Relaxed surfaces of TlMo6O17 (P-3m1)

Miller indices refer to the conventional cell with roughly a = 5.5 Å, c = 14.0 Å. A slab's termination, or an adsorbate's site, needn't be the most stable one. Unless it was free, the lattice is the bulk crystal's, which may come from another functional.

A (0001) slab (12 Mo, 34 O and 2 Tl atoms), relaxed in r2SCAN with the first 22 atoms held:
48
Lattice="5.5425 0 0 0 9.6 0 0 0 28.6186" pbc="T T F"
O 1.361 0.786 12.154
O 4.182 0.786 12.154
O 2.771 3.229 12.154
O 1.411 5.586 12.154
O 4.132 5.586 12.154
O 0 8.029 12.154
Mo 2.771 1.6 13.341
Mo 0 6.4 13.341
O 2.771 0 14.309
O 1.386 2.4 14.309
O 4.157 2.4 14.309
O 0 4.8 14.309
O 1.386 7.2 14.309
O 4.157 7.2 14.309
Mo 0 3.2 15.277
Mo 2.771 8 15.277
O 0 1.571 16.465
O 1.411 4.014 16.465
O 4.132 4.014 16.465
O 2.771 6.371 16.465
O 1.361 8.814 16.465
O 4.182 8.814 16.465
Tl 0 0.138 7.522
O 0 3.063 7.572
O 2.771 8.101 7.55
Mo 0 3.217 9.284
Mo 2.771 8.003 9.27
O 1.308 8.856 9.828
O 4.234 8.856 9.828
O 0 1.524 9.867
O 1.449 4.047 9.868
O 4.093 4.047 9.868
O 2.771 6.345 9.86
Mo 0 0.003 11.323
Mo 2.771 4.797 11.302
Mo 0 0.003 17.316
Mo 2.771 4.797 17.295
O 1.322 0.753 18.751
O 4.221 0.753 18.751
O 2.771 3.276 18.751
O 1.463 5.544 18.79
O 4.079 5.544 18.79
O 0 8.055 18.759
Mo 2.771 1.583 19.335
Mo 0 6.397 19.348
O 2.771 1.737 21.047
Tl 2.771 4.662 21.097
O 0 6.299 21.068

A (0001) slab (6 Mo, 17 O and 1 Tl atoms), relaxed in r2SCAN with the first 11 atoms held:
24
Lattice="5.5425 0 0 -2.7713 4.8 0 0 0 28.3598" pbc="T T F"
O 1.361 0.786 12.154
O 4.182 0.786 12.154
O 2.771 3.229 12.154
Mo 2.771 1.6 13.341
O 2.771 0 14.309
O -1.386 2.4 14.309
O 1.386 2.4 14.309
Mo 0 3.2 15.277
O 0 1.571 16.465
O -1.411 4.014 16.465
O 1.411 4.014 16.465
O 0 3.2 7.486
Tl 0 0 7.595
Mo 0 3.2 9.229
O 0 1.507 9.766
O -1.466 4.046 9.766
O 1.466 4.046 9.766
Mo 0 0 11.337
Mo 0 0 17.364
O 1.318 0.761 18.694
O 4.224 0.761 18.694
O 2.771 3.278 18.694
Mo 2.771 1.6 19.318
O 2.771 1.6 20.999
